Relaxed structures from a DFT study of interstitial H in amorphous In-W oxide (In:W = 5:1)

They can include metastable forms and reference structures, such as a clean host or a free molecule. Learned potentials proposed many of the starting structures, and made any amorphous part.

A periodic cell (HIn50O105W10, charge +1), relaxed in r2SCAN:
166
Lattice="13.1623 0 0 0 13.1623 0 0 0 13.1623" pbc="T T T"
O 1.847 7.216 0.137
O 0.883 10.129 0.131
O 11.268 6.014 0.425
In 9.595 7.485 0.386
O 0.417 13.145 0.409
O 3.291 12.08 0.53
O 8.638 11.907 0.69
In 4.569 2.519 0.869
In 7.25 10.146 0.963
O 3.502 4.457 1.142
O 6.213 0.766 1.202
O 7.881 5.962 1.175
W 12.279 9.818 1.218
O 2.3 1.961 1.294
In 1.41 3.947 1.499
W 5.625 6.827 1.457
O 11.177 0.666 1.675
O 6.743 8.195 1.701
In 4.854 12.526 1.922
O 12.594 3.572 2.031
O 4.072 7.462 2.001
O 13.013 8.43 2.039
In 1.964 11.236 1.956
O 5.592 10.622 2.123
In 1.915 7.626 2.244
O 10.782 10.186 2.246
O 7.448 3.241 2.287
In 11.706 5.59 2.42
W 8.204 4.819 2.541
O 0.851 5.876 2.531
O 10.051 7.279 2.488
O 13.142 11.185 2.458
In 9.55 12.161 2.537
O 5.743 5.39 2.597
O 9.929 4.388 2.734
O 4.673 2.271 2.944
O 2.334 9.469 3.077
O 8.205 10.368 3.099
In 12.06 1.989 3.168
O 3.133 12.636 3.152
In 6.854 1.469 3.291
In 2.298 1.443 3.361
In 4.114 4.264 3.454
O 8.711 0.56 3.622
O 2.091 3.569 3.569
In 9.662 8.931 3.567
O 5.882 12.794 3.897
O 0.382 0.822 4.05
O 7.825 5.479 4.148
In 6.352 10.682 4.065
O 10.621 11.934 4.276
O 12.116 5.259 4.442
O 3.156 6.059 4.36
In 12.619 11.502 4.483
In 1.061 5.205 4.634
O 10.992 2.266 4.905
O 6.777 2.475 5.111
In 2.555 9.773 5.11
O 4.465 10.722 5.217
O 1.433 11.588 5.244
In 4.234 12.806 5.215
In 10.023 0.462 5.375
O 2.891 1.183 5.422
O 12.353 9.472 5.374
In 10.729 4.27 5.479
O 0.83 7.223 5.511
O 4.545 4.298 5.595
O 4.002 8.233 5.635
O 9.404 8.809 5.609
In 6.868 4.461 5.779
W 4.152 6.484 5.911
O 6.983 9.795 5.935
O 5.927 6.369 6.126
In 1.003 0.242 6.241
O 1.43 4.066 6.335
O 8.929 4.303 6.322
O 12.072 12.84 6.267
W 13.018 8.292 6.574
In 3.217 2.924 6.721
O 5.731 12.527 6.803
In 6.843 1.511 6.904
O 11.638 7.17 6.921
O 1.542 9.308 6.918
O 8.704 0.599 6.965
W 8.529 9.508 7.013
In 5.33 10.368 7.194
O 4.759 1.559 7.426
O 11.431 4.223 7.537
O 3.307 6.279 7.453
O 9.672 10.839 7.45
O 1.442 1.678 7.708
O 3.519 11.983 7.696
In 0.129 3.321 7.791
O 6.973 3.563 7.814
In 11.798 11.739 8.017
O 12.302 9.74 8.091
O 8.448 8.201 8.176
In 9.1 3.87 8.319
O 7.237 10.641 8.339
O 0.742 12.192 8.345
O 4.093 9.427 8.547
In 2.157 10.504 8.506
W 4.775 13.127 8.515
O 3.7 3.772 8.611
O 0.224 7.657 8.595
In 8.482 12.453 8.652
In 11.686 5.994 8.762
O 6.632 0.501 8.908
O 10.469 12.94 9.008
In 5.657 4.491 9.187
O 9.546 5.678 9.229
O 0.725 4.72 9.27
In 2.602 5.497 9.297
O 5.929 6.509 9.257
O 3.494 0.797 9.482
O 12.589 2.224 9.521
In 1.096 0.66 9.658
H 6.237 1.881 9.847
O 10.941 7.866 9.801
W 12.399 8.832 9.81
O 5.114 11.848 9.918
In 7.909 7.009 9.994
O 9.666 2.972 10.113
In 4.73 8.092 10.081
O 1.12 9.926 10.223
In 10.88 1.274 10.319
O 5.86 2.656 10.331
In 6.81 10.586 10.515
In 3.722 2.572 10.639
O 7.426 4.616 10.594
O 2.952 7.074 10.648
O 11.655 10.367 10.611
O 6.666 8.604 10.687
O 8.467 11.769 10.798
O 11.939 5.215 10.903
O 3.843 4.602 10.966
O 12.64 0.048 11.079
O 1.704 2.118 11.133
In 0.137 3.543 11.067
O 2.132 12.379 11.202
In 9.944 4.918 11.298
O 0.057 7.923 11.259
O 7.732 1.493 11.585
O 3.885 9.493 11.58
In 0.248 11.373 11.638
O 9.021 6.704 11.733
W 7.421 3.267 11.836
In 2.002 8.704 11.799
In 4.027 11.528 11.776
In 9.932 10.968 12.136
O 10.295 0.268 12.16
O 4.159 1.374 12.341
O 6.12 11.378 12.473
O 12.146 2.22 12.564
O 1.107 4.686 12.605
In 3.233 5.704 12.575
In 12.968 6.356 12.554
O 8.886 3.757 12.74
In 2.191 0.727 12.77
In 7.346 13.081 12.754
O 5.247 6.514 12.901
O 8.755 9.367 12.94
O 6.112 3.538 12.974
W 11.865 0.541 13.129
O 11.406 8.881 13.116
O 11.691 11.514 13.159

A periodic cell (HIn50O105W10, charge +1), relaxed in HSE06:
166
Lattice="13.1623 0 0 0 13.1623 0 0 0 13.1623" pbc="T T T"
O 11.677 11.526 0.011
O 1.86 7.211 0.115
O 0.874 10.142 0.129
In 9.643 7.518 0.344
O 11.313 6.057 0.416
O 0.418 13.146 0.373
O 3.294 12.062 0.539
O 8.623 11.928 0.688
In 4.548 2.548 0.886
In 7.241 10.143 0.957
O 3.496 4.458 1.133
O 6.168 0.767 1.245
O 7.748 5.962 1.19
W 12.273 9.841 1.225
O 2.292 1.963 1.3
In 1.419 3.958 1.505
W 5.629 6.814 1.492
O 11.198 0.71 1.64
O 6.688 8.219 1.728
O 12.613 3.568 2.029
O 4.061 7.422 2.023
O 13.027 8.462 2.014
In 1.961 11.224 1.961
In 4.819 12.532 1.951
O 5.614 10.662 2.125
In 1.912 7.63 2.214
O 7.424 3.228 2.296
O 10.796 10.169 2.286
In 11.704 5.547 2.389
O 9.997 7.276 2.433
W 8.168 4.808 2.511
O 0.855 5.89 2.545
O 13.147 11.196 2.464
In 9.525 12.147 2.537
O 9.892 4.407 2.558
O 5.719 5.397 2.667
O 4.656 2.289 2.951
O 2.323 9.46 3.083
O 8.197 10.379 3.094
In 12.065 1.989 3.157
O 3.104 12.642 3.15
In 6.824 1.472 3.316
In 2.309 1.464 3.364
In 4.109 4.266 3.495
In 9.604 8.897 3.526
O 8.66 0.531 3.61
O 2.096 3.586 3.564
O 5.846 12.801 3.921
O 0.4 0.887 4.063
O 7.886 5.424 4.147
In 6.347 10.705 4.066
O 10.669 12.037 4.218
O 12.095 5.215 4.411
O 3.143 6.04 4.418
In 12.618 11.484 4.492
In 1.047 5.201 4.64
O 10.954 2.28 4.861
O 6.796 2.477 5.131
In 2.546 9.767 5.113
O 4.446 10.716 5.219
O 1.429 11.594 5.249
In 4.207 12.791 5.233
In 9.987 0.49 5.338
O 2.9 1.185 5.421
O 12.367 9.486 5.399
In 10.763 4.257 5.536
O 4.553 4.288 5.617
O 0.766 7.191 5.562
O 9.359 8.823 5.565
O 3.993 8.21 5.652
In 6.9 4.46 5.782
W 4.163 6.472 5.928
O 6.966 9.808 5.917
O 5.938 6.353 6.102
In 0.991 0.274 6.202
O 1.448 4.056 6.333
O 12.092 12.829 6.252
O 8.96 4.285 6.362
W 12.992 8.295 6.596
In 3.236 2.919 6.736
O 5.7 12.506 6.813
O 8.678 0.565 6.926
In 6.835 1.506 6.914
O 11.574 7.233 6.926
O 1.535 9.299 6.915
W 8.513 9.506 6.989
In 5.326 10.358 7.186
O 4.764 1.536 7.422
O 9.666 10.812 7.423
O 11.506 4.275 7.546
O 3.354 6.267 7.48
O 1.434 1.67 7.697
O 3.517 11.975 7.736
In 0.182 3.355 7.831
O 6.973 3.563 7.815
In 11.829 11.758 8.002
O 8.432 8.199 8.14
O 12.31 9.759 8.116
O 7.239 10.634 8.308
In 9.057 3.876 8.354
O 0.749 12.188 8.366
O 4.098 9.429 8.54
In 2.144 10.496 8.495
W 4.779 13.11 8.52
O 3.744 3.76 8.625
O 0.179 7.648 8.59
In 8.501 12.432 8.618
In 11.619 6.045 8.745
O 6.64 0.482 8.892
O 10.481 12.955 8.957
In 5.678 4.476 9.203
O 9.522 5.688 9.233
O 0.824 4.668 9.333
In 2.661 5.481 9.32
O 5.943 6.491 9.3
O 3.527 0.803 9.483
O 12.605 2.225 9.524
In 1.104 0.658 9.652
O 10.934 7.902 9.816
W 12.394 8.851 9.824
H 6.246 1.855 9.858
O 5.129 11.855 9.929
In 7.906 7.032 10
O 9.684 2.959 10.094
In 4.739 8.105 10.066
O 1.126 9.916 10.219
In 10.901 1.263 10.289
O 5.88 2.629 10.346
In 6.827 10.609 10.495
O 7.44 4.572 10.586
O 2.988 7.068 10.648
O 11.681 10.361 10.639
In 3.734 2.563 10.653
O 6.667 8.632 10.652
O 8.522 11.714 10.726
O 11.934 5.202 10.866
O 3.855 4.585 10.988
O 12.653 0.032 11.062
O 1.72 2.094 11.129
In 0.159 3.529 11.069
O 0.06 7.921 11.248
O 2.155 12.375 11.217
In 9.946 4.91 11.284
O 7.737 1.475 11.64
O 3.876 9.49 11.571
In 0.272 11.38 11.646
O 9.02 6.691 11.735
W 7.423 3.247 11.844
In 2.007 8.69 11.78
In 4.03 11.509 11.783
O 10.323 0.271 12.13
In 9.92 11.006 12.145
O 4.156 1.4 12.37
O 12.162 2.213 12.542
In 12.985 6.334 12.506
O 6.135 11.387 12.457
O 1.104 4.678 12.609
In 3.252 5.704 12.581
O 8.884 3.762 12.721
In 2.202 0.726 12.776
In 7.284 13.106 12.829
O 5.241 6.511 12.947
O 6.124 3.518 12.976
O 8.758 9.39 12.953
W 11.874 0.547 13.108
O 11.399 8.918 13.13

A periodic cell (In50O105W10), relaxed in r2SCAN:
165
Lattice="13.1623 0 0 0 13.1623 0 0 0 13.1623" pbc="T T T"
O 0.871 10.125 0.143
O 1.783 7.248 0.157
In 9.602 7.434 0.406
O 0.425 13.091 0.388
O 11.244 5.994 0.522
O 3.295 12.074 0.539
O 8.659 11.889 0.674
In 4.524 2.535 0.868
In 7.285 10.119 0.961
O 6.231 0.748 1.229
O 3.434 4.483 1.167
O 8.12 5.885 1.166
W 12.297 9.801 1.196
O 2.253 1.973 1.292
W 5.508 6.843 1.369
In 1.346 3.953 1.528
O 6.749 8.106 1.519
O 11.197 0.612 1.673
In 4.881 12.481 1.911
O 4.021 7.546 1.977
In 1.943 11.29 1.973
O 12.547 3.595 2.103
O 12.984 8.454 2.123
O 5.625 10.575 2.136
O 10.769 10.205 2.166
O 7.521 3.241 2.32
In 1.867 7.66 2.258
O 5.723 5.396 2.446
In 11.72 5.667 2.509
O 13.125 11.195 2.461
In 9.595 12.139 2.511
W 8.253 4.827 2.598
O 0.85 5.895 2.566
O 10.104 7.324 2.553
O 4.655 2.293 2.934
O 9.959 4.425 3.028
O 2.329 9.504 3.064
O 8.225 10.33 3.093
O 3.169 12.651 3.15
In 12.09 1.939 3.156
In 6.892 1.447 3.265
In 2.355 1.467 3.362
In 4.101 4.294 3.419
O 8.754 0.526 3.608
O 2.085 3.581 3.583
In 9.759 8.99 3.624
O 5.919 12.779 3.878
O 0.439 0.833 4.046
O 7.675 5.559 4.111
In 6.391 10.675 4.077
O 3.194 6.078 4.334
O 10.6 11.811 4.297
O 12.16 5.316 4.517
In 12.625 11.431 4.502
In 1.091 5.222 4.659
O 11.027 2.19 4.899
O 6.769 2.432 5.089
In 2.605 9.793 5.086
O 4.498 10.746 5.216
O 1.449 11.595 5.208
In 4.29 12.834 5.218
In 10.046 0.393 5.368
O 2.933 1.196 5.424
In 10.721 4.21 5.367
O 12.367 9.421 5.362
O 0.942 7.262 5.493
O 4.561 4.309 5.554
O 4.066 8.249 5.596
O 9.42 8.777 5.649
In 6.851 4.435 5.742
W 4.167 6.501 5.905
O 6.995 9.782 5.946
In 1.026 0.245 6.199
O 8.923 4.312 6.216
O 5.924 6.345 6.211
O 12.093 12.803 6.24
O 1.456 4.075 6.351
W 13.109 8.289 6.583
In 3.241 2.937 6.724
O 5.777 12.564 6.776
In 6.876 1.489 6.899
O 1.595 9.374 6.886
O 8.743 0.583 6.96
O 11.798 7.106 6.965
W 8.528 9.485 7.039
In 5.341 10.404 7.206
O 4.785 1.587 7.447
O 3.257 6.323 7.407
O 11.402 4.147 7.46
O 9.672 10.817 7.465
O 1.447 1.673 7.682
O 7.007 3.539 7.745
O 3.598 11.991 7.721
In 0.115 3.302 7.756
O 12.323 9.737 8.049
In 11.836 11.726 8.013
In 9.141 3.838 8.208
O 8.444 8.189 8.213
O 7.232 10.627 8.345
O 0.774 12.191 8.341
W 4.847 0.01 8.548
In 2.214 10.52 8.517
O 3.705 3.854 8.574
O 0.406 7.765 8.568
O 4.121 9.429 8.556
In 8.509 12.431 8.652
In 11.681 5.887 8.767
O 6.671 0.438 8.892
O 10.501 12.906 8.998
In 5.707 4.488 9.092
O 0.602 4.807 9.2
O 9.551 5.642 9.15
In 2.531 5.536 9.259
O 5.902 6.508 9.262
O 3.527 0.81 9.502
O 12.63 2.225 9.517
In 1.132 0.663 9.648
O 11.057 7.783 9.708
W 12.476 8.808 9.759
O 9.697 2.909 9.971
In 7.889 6.958 10.016
O 5.126 11.852 9.957
In 4.73 8.088 10.102
O 1.149 9.942 10.229
In 10.904 1.264 10.279
O 5.781 2.891 10.397
In 6.802 10.576 10.521
In 3.754 2.584 10.643
O 7.489 4.67 10.561
O 2.931 7.117 10.608
O 11.686 10.32 10.581
O 6.668 8.589 10.714
O 8.498 11.718 10.776
O 11.86 5.146 10.942
O 3.399 4.564 10.987
O 12.637 0.046 11.073
O 1.701 2.11 11.129
In 0.151 3.558 11.069
In 9.821 4.819 11.215
O 0.097 7.882 11.219
O 2.134 12.378 11.202
O 7.582 1.455 11.546
O 3.893 9.5 11.611
In 0.25 11.367 11.622
W 7.211 3.226 11.748
O 9.115 6.718 11.685
In 2.011 8.701 11.802
In 4.037 11.539 11.785
O 10.297 0.301 12.146
In 9.942 10.923 12.104
O 4.15 1.361 12.365
In 12.839 6.371 12.529
O 6.143 11.363 12.501
O 12.198 2.201 12.607
O 8.775 3.652 12.584
In 3.077 5.704 12.595
O 0.979 4.708 12.672
In 2.177 0.736 12.763
O 5.117 6.498 12.823
In 7.363 13.08 12.773
O 6.063 3.575 13.048
O 8.808 9.335 12.961
W 11.871 0.522 13.108
O 11.485 8.797 13.109
O 11.685 11.485 13.117

A periodic cell (HIn50O105W10, charge -1), relaxed in r2SCAN:
166
Lattice="13.1623 0 0 0 13.1623 0 0 0 13.1623" pbc="T T T"
O 6.118 3.661 0.018
O 0.881 10.109 0.097
O 1.719 7.279 0.163
O 0.44 13.008 0.368
In 9.622 7.462 0.475
O 11.17 5.948 0.601
O 3.311 12.082 0.572
O 8.48 12.024 0.665
In 4.549 2.628 0.985
In 7.272 10.054 1.003
W 12.316 9.781 1.121
O 3.33 4.485 1.208
O 6.1 0.766 1.302
O 8.198 5.898 1.25
W 5.371 6.766 1.287
O 6.622 8.018 1.319
O 2.1 1.916 1.411
In 1.24 3.901 1.62
O 11.197 0.497 1.673
In 1.923 11.284 1.928
O 3.936 7.502 1.962
O 10.746 10.26 1.957
In 4.825 12.463 2.039
O 12.447 3.569 2.238
O 12.973 8.506 2.174
O 5.645 10.579 2.222
O 7.537 3.193 2.334
In 1.8 7.644 2.284
O 5.678 5.349 2.375
O 13.113 11.183 2.42
In 9.554 12.14 2.461
In 11.666 5.716 2.601
O 0.787 5.888 2.63
O 10.207 7.474 2.636
W 8.196 4.81 2.65
O 4.634 2.316 3.025
O 2.339 9.506 3.019
O 8.271 10.312 3.089
In 12.015 1.854 3.178
O 9.892 4.471 3.165
O 3.109 12.612 3.224
In 6.895 1.423 3.302
In 2.247 1.407 3.438
In 4.042 4.272 3.484
O 8.749 0.446 3.666
O 2.025 3.544 3.659
In 10.013 9.198 3.723
O 5.888 12.804 3.971
O 0.325 0.699 4.093
O 7.537 5.54 4.126
In 6.468 10.715 4.128
O 3.198 6.039 4.339
O 10.581 11.605 4.257
In 12.674 11.478 4.466
O 12.12 5.279 4.6
In 1.046 5.192 4.706
O 10.945 2.096 4.925
In 2.676 9.797 5.019
O 6.821 2.426 5.112
O 12.341 9.367 5.204
O 4.543 10.745 5.258
O 1.468 11.575 5.251
In 4.246 12.824 5.334
In 10.063 0.238 5.408
In 10.654 4.128 5.366
O 0.982 7.262 5.392
O 2.853 1.172 5.475
O 4.136 8.222 5.48
O 4.551 4.296 5.616
O 9.48 8.782 5.692
In 6.834 4.412 5.795
W 4.18 6.499 5.893
O 7.06 9.789 5.971
In 1.008 0.153 6.331
O 8.889 4.399 6.276
O 5.92 6.319 6.277
O 12.044 12.686 6.28
O 1.455 4.062 6.411
W 13.124 8.296 6.468
In 3.225 2.921 6.787
O 1.644 9.344 6.774
O 5.804 12.534 6.832
O 8.69 0.472 6.929
In 6.852 1.436 6.896
O 11.87 7.087 6.91
W 8.581 9.458 7.083
In 5.411 10.408 7.239
O 4.756 1.56 7.416
O 3.223 6.403 7.371
O 11.332 4.067 7.45
O 9.736 10.774 7.555
O 3.532 12.071 7.676
O 1.435 1.658 7.751
In 0.059 3.265 7.76
O 7.016 3.46 7.789
O 12.446 9.682 7.884
In 11.809 11.637 8.143
In 9.141 3.828 8.25
O 8.47 8.136 8.223
In 2.247 10.494 8.419
O 7.296 10.587 8.366
O 0.762 12.179 8.355
O 0.549 7.745 8.472
O 4.135 9.374 8.472
O 3.678 3.94 8.642
W 4.852 13.143 8.604
In 11.664 5.865 8.727
In 8.511 12.438 8.678
O 6.655 0.481 8.938
O 0.456 4.907 9.049
O 10.503 12.987 8.965
In 5.733 4.479 9.068
In 2.369 5.663 9.147
O 9.582 5.635 9.178
O 5.931 6.482 9.239
O 3.63 0.837 9.61
O 12.651 2.299 9.585
O 11.172 7.789 9.616
W 12.634 8.766 9.647
In 1.111 0.642 9.695
O 5.168 11.682 9.766
O 9.706 2.916 10.021
In 7.926 6.9 10.037
In 4.753 8.067 10.058
O 1.276 9.895 10.168
O 11.888 10.392 10.247
In 10.937 1.296 10.298
In 6.87 10.464 10.525
In 3.607 2.719 10.635
O 5.622 3.118 10.591
O 7.542 4.655 10.563
O 2.993 7.072 10.59
O 6.692 8.49 10.713
O 8.461 11.748 10.739
O 2.525 4.484 10.946
O 11.897 5.177 10.986
O 12.626 0.033 11.07
In 0.304 3.684 11.081
O 0.181 7.844 11.137
O 1.626 2.017 11.178
O 2.154 12.368 11.22
In 9.874 4.819 11.271
In 0.285 11.332 11.537
O 3.922 9.507 11.561
O 7.514 1.52 11.656
O 9.155 6.726 11.726
W 7.208 3.286 11.84
In 2.07 8.679 11.789
In 4.119 11.541 11.785
H 5.16 13.114 11.894
O 10.315 0.276 12.152
In 9.764 11.168 12.266
O 3.983 1.737 12.455
O 6.243 11.001 12.51
O 8.787 3.698 12.642
In 2.867 5.63 12.601
In 12.72 6.482 12.581
O 12.223 2.163 12.685
In 6.941 13.034 12.708
In 2.206 0.733 12.82
O 4.919 6.363 12.759
O 0.779 4.753 12.886
O 8.889 9.379 13.04
O 11.709 11.391 12.979
W 11.913 0.481 13.098
O 11.636 8.622 13.071

A periodic cell (HIn50O105W10, charge -1), relaxed in HSE06:
166
Lattice="13.1623 0 0 0 13.1623 0 0 0 13.1623" pbc="T T T"
O 6.131 3.639 0.024
O 1.756 7.283 0.149
O 0.837 10.116 0.14
O 0.421 13.021 0.339
In 9.6 7.411 0.415
O 11.202 5.971 0.578
O 3.266 12.06 0.595
O 8.5 12.007 0.656
In 4.512 2.672 0.975
In 7.249 10.052 0.982
O 3.335 4.509 1.173
O 8.147 5.861 1.211
W 12.282 9.786 1.155
O 6.082 0.759 1.326
W 5.363 6.784 1.339
O 2.108 1.941 1.399
O 6.609 8.033 1.401
In 1.277 3.935 1.608
O 11.203 0.562 1.656
O 3.928 7.525 1.985
In 1.891 11.301 1.985
In 4.783 12.479 2.033
O 10.733 10.215 2.072
O 12.494 3.583 2.21
In 1.788 7.679 2.244
O 12.953 8.505 2.175
O 5.629 10.614 2.191
O 7.537 3.213 2.361
O 5.635 5.379 2.438
O 13.088 11.189 2.461
In 9.55 12.145 2.458
W 8.24 4.806 2.627
In 11.703 5.663 2.557
O 0.813 5.917 2.638
O 10.109 7.347 2.57
O 4.618 2.346 3.004
O 9.931 4.442 3.102
O 2.308 9.511 3.055
O 8.206 10.325 3.071
In 12.045 1.878 3.156
O 3.091 12.648 3.224
In 6.872 1.431 3.299
In 2.296 1.468 3.428
In 4.066 4.289 3.533
O 8.702 0.46 3.619
O 2.06 3.599 3.642
In 9.764 9.028 3.589
O 5.861 12.807 3.963
O 0.392 0.858 4.117
O 7.6 5.531 4.105
In 6.407 10.728 4.107
O 10.592 11.781 4.236
O 3.218 6.054 4.392
In 12.609 11.385 4.508
O 12.135 5.283 4.567
In 1.06 5.207 4.715
O 10.942 2.13 4.87
O 6.796 2.423 5.114
In 2.63 9.823 5.054
O 1.416 11.592 5.223
O 12.417 9.379 5.341
O 4.499 10.764 5.255
In 4.256 12.843 5.334
In 10.027 0.315 5.356
In 10.691 4.143 5.361
O 2.895 1.195 5.469
O 0.986 7.225 5.521
O 4.571 4.296 5.643
O 4.106 8.243 5.557
O 9.432 8.814 5.608
In 6.856 4.415 5.772
W 4.197 6.521 5.918
O 7.023 9.795 5.93
In 0.985 0.217 6.228
O 8.913 4.342 6.243
O 5.946 6.339 6.207
O 12.066 12.726 6.248
O 1.476 4.047 6.402
W 13.158 8.277 6.578
In 3.25 2.918 6.8
O 1.651 9.38 6.832
O 5.788 12.53 6.827
O 8.699 0.497 6.911
In 6.856 1.447 6.902
O 11.863 7.102 6.979
W 8.559 9.473 7.026
In 5.389 10.403 7.217
O 4.777 1.551 7.435
O 11.372 4.074 7.437
O 3.296 6.376 7.421
O 9.72 10.772 7.479
O 1.418 1.636 7.724
O 3.564 12.046 7.736
In 0.091 3.272 7.768
O 7.03 3.483 7.769
O 12.4 9.704 7.995
In 11.84 11.676 8.052
In 9.158 3.815 8.216
O 8.481 8.151 8.154
O 7.296 10.581 8.307
O 0.763 12.168 8.365
O 0.55 7.794 8.521
O 4.151 9.395 8.498
In 2.244 10.505 8.476
In 8.537 12.417 8.634
W 4.877 13.127 8.609
O 3.701 3.916 8.657
In 11.673 5.851 8.74
O 6.693 0.453 8.905
O 10.527 12.955 8.936
In 5.754 4.455 9.075
O 0.486 4.905 9.064
O 9.575 5.618 9.144
In 2.406 5.633 9.169
O 5.947 6.454 9.251
O 3.684 0.829 9.619
O 12.661 2.287 9.576
In 1.095 0.622 9.68
O 11.18 7.755 9.666
W 12.589 8.788 9.719
O 5.216 11.706 9.799
O 9.726 2.882 9.957
In 7.932 6.896 9.995
In 4.769 8.068 10.043
O 1.25 9.906 10.21
In 10.951 1.267 10.265
O 11.858 10.313 10.45
In 6.89 10.476 10.488
In 3.617 2.698 10.64
O 5.626 3.114 10.606
O 7.555 4.602 10.559
O 3.029 7.06 10.595
O 6.709 8.505 10.644
O 8.554 11.642 10.662
O 2.564 4.469 10.961
O 11.876 5.121 10.963
O 12.62 0.008 11.062
O 1.635 1.997 11.147
In 0.312 3.654 11.076
In 9.845 4.772 11.212
O 0.19 7.821 11.161
O 2.157 12.365 11.232
O 3.913 9.513 11.551
In 0.293 11.344 11.604
O 7.478 1.485 11.678
O 9.144 6.683 11.681
W 7.2 3.252 11.844
In 2.074 8.668 11.774
In 4.112 11.534 11.803
H 5.111 13.096 11.988
O 10.322 0.287 12.125
In 9.772 11.118 12.254
O 3.969 1.74 12.468
In 12.722 6.429 12.527
O 6.288 11.006 12.476
O 8.792 3.651 12.606
In 2.897 5.647 12.582
O 12.222 2.155 12.655
In 2.199 0.731 12.819
O 4.942 6.386 12.815
In 6.928 13.028 12.77
O 0.792 4.75 12.857
W 11.891 0.493 13.087
O 11.585 8.674 13.107
O 8.879 9.351 13.074
O 11.656 11.422 13.066

A periodic cell (HIn50O105W10, charge +1), relaxed in r2SCAN:
166
Lattice="13.1623 0 0 0 13.1623 0 0 0 13.1623" pbc="T T T"
O 6.074 3.736 0.03
O 1.713 7.251 0.156
O 0.909 10.107 0.175
In 9.582 7.384 0.439
O 0.439 13.055 0.428
O 3.343 12.109 0.52
O 11.167 5.926 0.584
O 8.697 11.839 0.686
In 4.518 2.652 0.921
In 7.285 10.069 0.94
O 3.372 4.506 1.061
O 6.274 0.742 1.192
O 8.173 5.814 1.158
W 5.398 6.78 1.217
W 12.332 9.762 1.222
O 2.362 1.955 1.252
O 6.674 8.014 1.251
In 1.32 3.942 1.569
O 11.203 0.546 1.708
O 3.978 7.555 1.876
In 4.953 12.459 1.888
In 1.968 11.294 1.972
O 10.779 10.174 2.132
O 5.64 10.529 2.143
O 12.545 3.563 2.202
O 12.989 8.458 2.223
O 7.537 3.216 2.335
In 1.857 7.65 2.26
O 5.662 5.388 2.355
O 13.145 11.176 2.47
In 9.619 12.095 2.529
W 8.246 4.808 2.622
In 11.712 5.649 2.558
O 0.84 5.892 2.614
O 10.092 7.313 2.596
O 4.679 2.311 2.956
O 2.364 9.506 3.049
O 9.938 4.416 3.116
O 8.23 10.268 3.082
O 3.222 12.65 3.128
In 12.092 1.876 3.185
In 6.929 1.418 3.257
In 2.397 1.461 3.353
In 4.129 4.301 3.468
O 8.775 0.474 3.632
O 2.126 3.574 3.569
In 9.805 8.993 3.658
O 5.958 12.756 3.863
O 0.489 0.825 4.048
O 7.575 5.556 4.087
In 6.411 10.645 4.081
O 3.232 6.083 4.312
O 10.606 11.717 4.325
In 12.658 11.4 4.514
O 12.143 5.303 4.571
In 1.078 5.205 4.664
O 11.024 2.123 4.918
O 6.744 2.405 5.085
In 2.659 9.812 5.062
O 1.491 11.604 5.201
In 4.323 12.854 5.189
In 10.679 4.147 5.338
O 4.54 10.775 5.257
In 10.056 0.327 5.392
O 2.966 1.209 5.431
O 12.426 9.401 5.366
O 1.004 7.239 5.495
O 4.162 8.273 5.502
O 4.566 4.315 5.586
In 6.839 4.413 5.748
O 9.46 8.787 5.687
W 4.197 6.54 5.874
O 7.036 9.83 5.988
In 1.061 0.245 6.194
O 8.884 4.304 6.208
O 12.124 12.778 6.235
O 1.438 4.037 6.335
O 5.933 6.328 6.263
W 0.019 8.271 6.582
In 3.233 2.965 6.741
O 5.765 12.645 6.796
In 6.862 1.469 6.893
O 1.671 9.38 6.86
O 8.762 0.611 6.988
O 11.868 7.104 6.974
W 8.574 9.519 7.06
In 5.381 10.466 7.246
O 3.235 6.44 7.348
O 11.309 4.028 7.428
O 4.764 1.661 7.536
O 9.721 10.857 7.471
O 1.454 1.664 7.71
In 0.053 3.252 7.716
O 6.989 3.505 7.775
O 3.62 12.026 7.791
In 11.855 11.702 8.008
O 12.393 9.712 8.052
In 9.136 3.768 8.19
O 8.499 8.245 8.258
O 7.277 10.698 8.382
O 0.787 12.168 8.362
In 2.239 10.503 8.522
W 4.842 0.062 8.6
O 3.631 4.047 8.567
O 0.566 7.77 8.556
O 4.176 9.456 8.594
In 11.605 5.825 8.715
In 8.54 12.485 8.683
O 6.671 0.485 8.921
In 5.702 4.568 9.011
O 0.386 4.918 8.971
O 10.549 12.895 9.034
O 9.523 5.589 9.14
In 2.228 5.812 9.084
O 5.988 6.555 9.261
O 3.553 0.868 9.593
O 12.695 2.263 9.578
O 11.122 7.736 9.65
In 1.113 0.628 9.677
W 12.533 8.77 9.742
O 9.685 2.845 9.97
In 7.957 6.978 10.023
O 5.144 11.899 10.012
In 4.793 8.082 10.129
In 10.971 1.27 10.307
O 1.188 9.922 10.252
In 3.478 2.821 10.406
In 6.826 10.609 10.537
O 5.434 3.313 10.623
O 7.501 4.625 10.567
O 2.993 7.088 10.585
O 11.722 10.237 10.608
O 6.73 8.618 10.737
O 2.377 4.529 10.841
O 8.499 11.802 10.854
O 11.847 5.11 10.972
O 12.637 0.009 11.107
In 0.274 3.659 11.082
O 0.162 7.786 11.149
O 1.677 2.006 11.212
In 9.815 4.721 11.215
O 2.162 12.333 11.223
O 7.051 1.489 11.568
In 0.263 11.326 11.645
O 9.146 6.641 11.696
O 3.935 9.424 11.667
W 7.1 3.306 11.815
In 2.031 8.667 11.813
In 4.055 11.444 11.798
H 5.06 1.27 11.944
In 9.963 10.886 12.123
O 10.279 0.331 12.182
O 4.194 1.528 12.307
In 2.882 5.662 12.486
O 6.179 11.37 12.527
O 8.731 3.484 12.565
In 12.705 6.423 12.559
O 12.229 2.161 12.678
O 4.945 6.394 12.683
In 7.521 13.074 12.732
In 2.19 0.672 12.776
O 0.78 4.736 12.859
O 8.857 9.294 12.969
W 11.882 0.495 13.139
O 11.607 8.676 13.132
O 11.706 11.434 13.112
